Ba2ScCAs (P-6m2)

The formula and the starting structure were drawn at random, so another structure may well be more stable.

How was it computed?
GPAW relaxed the cell in PBE, with GPAW's PBE PAW data sets, plane waves to 500 eV, Gaussian smearing of 0.1 eV. A copy was also relaxed with the machine-learned potential PET-OMat-S.

Computing times, on virtual CPUs of a shared server
Method | k-points | One run
PBE (GPAW) | 11×11×4 | 2.4 min on 2 CPUs
PET-OMat-S | n/a | under 1 s on 1 CPU
One run is the wall time to compute the 5-atom cell from scratch, at fixed geometry with those k-points, plus any analysis of its bands, orbitals and charges, which differs between methods.

The density of states is a broadened average over interpolated bands, and can be 20% or more from the value at the Fermi level itself. The orbitals' densities at the program's own Fermi level add up to more than the PBE density of states. Two such values in three are over 10% too low, and some by half. The formation energy's elemental references include diamond-cubic C.

Where are the atoms?
data_Ba2ScCAs
_symmetry_space_group_name_H-M 'P-6m2'
_symmetry_Int_Tables_number 187
_cell_length_a 4.162
_cell_length_b 4.162
_cell_length_c 10.142
_cell_angle_alpha 90
_cell_angle_beta 90
_cell_angle_gamma 120
loop_
_atom_site_label
_atom_site_fract_x
_atom_site_fract_y
_atom_site_fract_z
C1 0 0 0.5
Sc1 0.6667 0.3333 0.5
As1 0.3333 0.6667 0
Ba1 0 0 0.1958

What does the calculation predict?
Property | Method and value
Formation energy (eV/atom) | PBE gives −0.066, PET-OMat-S gives −0.062
Volume per atom (Å³) | PBE gives 30.42, PET-OMat-S gives 30.43
Density of states at E_F (states/eV per atom) | PBE gives 0.43
Highest phonon at Γ (cm⁻¹) | PBE gives 260, PET-OMat-S gives 267

It has no band gap in PBE.

What is known of its stability?
At 0 K, PBE finds no imaginary vibration at the zone centre, though PET-OMat-S finds almost no stiffness against one strain.